Relaxed structures: Ni2Co3RuSi4

The Ru and Co atoms of Ni2Co3RuSi4 were arranged in different patterns on the sites that they share. All patterns used one cell of 20 atoms with 8 of these sites, and the atoms and the lattice relaxed.

Ni2Co3RuSi4 (Fmm2), relaxed in PBEsol (VASP):
{"group": "Fmm2", "cell": {"a": 7.408, "b": 9.944, "c": 12.896}, "sites": [["Co", "4a", 0, 0, 0.4594], ["Co", "4a", 0, 0, 0.9488], ["Co", "8c", 0, 0.1198, 0.6247], ["Co", "8c", 0, 0.2326, 0.7963], ["Ni", "16e", 0.2401, 0.125, 0.3744], ["Ru", "8c", 0, 0.1303, 0.125], ["Si", "4a", 0, 0, 0.2856], ["Si", "4a", 0, 0, 0.7759], ["Si", "8b", 0.25, 0.25, 0.1979], ["Si", "8c", 0, 0.243, 0.4683], ["Si", "8d", 0.2472, 0, 0.554]]}

Ni2Co3RuSi4 (Pmm2), relaxed in r2SCAN (VASP):
{"group": "Pmm2", "cell": {"a": 3.735, "b": 4.837, "c": 6.558}, "sites": [["Co", "1a", 0, 0, 0.6655], ["Co", "2g", 0, 0.2458, 0.9937], ["Ni", "2h", 0.5, 0.2475, 0.5202], ["Ru", "1b", 0, 0.5, 0.3345], ["Si", "1a", 0, 0, 0.3089], ["Si", "1b", 0, 0.5, 0.699], ["Si", "1c", 0.5, 0, 0.868], ["Si", "1d", 0.5, 0.5, 0.0964]]}

Ni2Co3RuSi4 (Pmm2), relaxed in PBEsol (VASP):
{"group": "Pmm2", "cell": {"a": 3.726, "b": 4.833, "c": 6.536}, "sites": [["Co", "1a", 0, 0, 0.6654], ["Co", "2g", 0, 0.2456, 0.9944], ["Ni", "2h", 0.5, 0.2479, 0.5192], ["Ru", "1b", 0, 0.5, 0.3346], ["Si", "1a", 0, 0, 0.3091], ["Si", "1b", 0, 0.5, 0.6996], ["Si", "1c", 0.5, 0, 0.8672], ["Si", "1d", 0.5, 0.5, 0.0969]]}

Ni2Co3RuSi4 (C2/m), relaxed in PBEsol (VASP):
{"group": "C2/m", "cell": {"a": 9.673, "b": 7.472, "c": 8.097, "beta": 126.34}, "sites": [["Co", "2a", 0, 0, 0], ["Co", "2b", 0, 0.5, 0], ["Co", "4i", 0.0473, 0, 0.329], ["Co", "4i", 0.2447, 0, 0.9896], ["Ni", "4f", 0.25, 0.25, 0.5], ["Ni", "4h", 0, 0.2261, 0.5], ["Ru", "4i", 0.037, 0.5, 0.3429], ["Si", "4i", 0.2183, 0, 0.6872], ["Si", "4i", 0.2327, 0.5, 0.7058], ["Si", "8j", 0.0658, 0.2474, 0.8819]]}
